Relaxed crystal structures

CaFe2Cl6 (C2/m), relaxed in r2SCAN+U+rVV10:
{"group": "C2/m", "cell": {"a": 6.492, "b": 11.108, "c": 5.893, "beta": 90.06}, "sites": [["Ca", "2a", 0, 0, 0], ["Fe", "4g", 0, 0.3325, 0], ["Cl", "4i", 0.3574, 0, 0.7621], ["Cl", "8j", 0.1765, 0.1802, 0.2386]]}

FeWCl5 (C2/m), relaxed in r2SCAN+U+rVV10:
{"group": "C2/m", "cell": {"a": 6.29, "b": 17.772, "c": 6.194, "beta": 109.67}, "sites": [["Fe", "4g", 0, 0.193, 0], ["W", "4g", 0, 0.4028, 0], ["Cl", "4i", 0.7387, 0, 0.248], ["Cl", "8j", 0.756, 0.3966, 0.2373], ["Cl", "8j", 0.2393, 0.3007, 0.2358]]}

FeWCl5 (C2/m), relaxed in r2SCAN+U+rVV10:
{"group": "C2/m", "cell": {"a": 6.288, "b": 18.088, "c": 6.163, "beta": 109.42}, "sites": [["Fe", "4g", 0, 0.1935, 0], ["W", "4g", 0, 0.3996, 0], ["Cl", "4i", 0.727, 0, 0.2373], ["Cl", "8j", 0.7553, 0.3945, 0.2398], ["Cl", "8j", 0.2394, 0.2998, 0.2362]]}

CsFeCl4 (Cmcm), relaxed in r2SCAN+U+rVV10:
{"group": "Cmcm", "cell": {"a": 4.932, "b": 14.75, "c": 9.828}, "sites": [["Cs", "4c", 0, 0.3196, 0.25], ["Fe", "4a", 0, 0, 0], ["Cl", "4b", 0.5, 0, 0], ["Cl", "4c", 0, 0.0019, 0.25], ["Cl", "8f", 0, 0.1546, 0.9969]]}

Tl2FeCl5 (P4/mmm), relaxed in r2SCAN+U+rVV10:
{"group": "P4/mmm", "cell": {"a": 6.877, "c": 4.758}, "sites": [["Tl", "2e", 0, 0.5, 0.5], ["Fe", "1a", 0, 0, 0], ["Cl", "1b", 0, 0, 0.5], ["Cl", "4j", 0.2432, 0.2432, 0]]}

Cs2FeCl5 (P4/mmm), relaxed in r2SCAN+U+rVV10:
{"group": "P4/mmm", "cell": {"a": 7.25, "c": 4.927}, "sites": [["Cs", "2e", 0, 0.5, 0.5], ["Fe", "1a", 0, 0, 0], ["Cl", "1b", 0, 0, 0.5], ["Cl", "4j", 0.2309, 0.2309, 0]]}

Cs3Fe2Cl9 (C2/m), relaxed in r2SCAN+U+rVV10:
{"group": "C2/m", "cell": {"a": 15.271, "b": 5.044, "c": 11.378, "beta": 118.14}, "sites": [["Cs", "2d", 0, 0.5, 0.5], ["Cs", "4i", 0.6568, 0, 0.0107], ["Fe", "4i", 0.0902, 0, 0.2644], ["Cl", "2a", 0, 0, 0], ["Cl", "4i", 0.5802, 0, 0.2468], ["Cl", "4i", 0.1581, 0, 0.4848], ["Cl", "4i", 0.9252, 0, 0.2321], ["Cl", "4i", 0.2337, 0, 0.2435]]}

FeMoCl6 (P-62m), relaxed in r2SCAN+U+rVV10:
{"group": "P-62m", "cell": {"a": 6.136, "c": 12.16}, "sites": [["Mo", "2e", 0, 0, 0.1273], ["Fe", "2e", 0, 0, 0.3768], ["Cl", "3f", 0.3142, 0, 0], ["Cl", "6i", 0.6911, 0, 0.256], ["Cl", "3g", 0.3044, 0, 0.5]]}

Tl2FeCl5 (Cmcm), relaxed in r2SCAN+U+rVV10:
{"group": "Cmcm", "cell": {"a": 10.431, "b": 9.236, "c": 9.449}, "sites": [["Tl", "8g", 0.241, 0.242, 0.25], ["Fe", "4a", 0, 0, 0], ["Cl", "4c", 0, 0.9435, 0.25], ["Cl", "8e", 0.2284, 0, 0], ["Cl", "8f", 0, 0.2509, 0.0438]]}

TlFeCl3 (Cmmm), relaxed in r2SCAN+U+rVV10:
{"group": "Cmmm", "cell": {"a": 6.885, "b": 6.972, "c": 4.948}, "sites": [["Tl", "2a", 0, 0, 0], ["Fe", "2c", 0.5, 0, 0.5], ["Cl", "2b", 0.5, 0, 0], ["Cl", "4f", 0.25, 0.25, 0.5]]}

FeWCl6 (Cm), relaxed in r2SCAN+U+rVV10:
{"group": "Cm", "cell": {"a": 6.172, "b": 10.661, "c": 11.945, "beta": 90.47}, "sites": [["Fe", "2a", 0, 0, 0], ["Fe", "2a", 0.0049, 0, 0.2254], ["W", "2a", 0.0105, 0, 0.7387], ["W", "2a", 0.0112, 0, 0.4871], ["Cl", "2a", 0.3174, 0, 0.1139], ["Cl", "2a", 0.3283, 0, 0.6166], ["Cl", "2a", 0.6995, 0, 0.8582], ["Cl", "2a", 0.7032, 0, 0.3607], ["Cl", "4b", 0.1614, 0.1528, 0.3605], ["Cl", "4b", 0.1632, 0.1542, 0.8568], ["Cl", "4b", 0.3464, 0.3419, 0.1155], ["Cl", "4b", 0.35, 0.3427, 0.6173]]}

Cs2FeCl5 (P4/mmm), relaxed in r2SCAN+rVV10:
{"group": "P4/mmm", "cell": {"a": 7.245, "c": 4.913}, "sites": [["Cs", "2e", 0, 0.5, 0.5], ["Fe", "1a", 0, 0, 0], ["Cl", "1b", 0, 0, 0.5], ["Cl", "4j", 0.2304, 0.2304, 0]]}
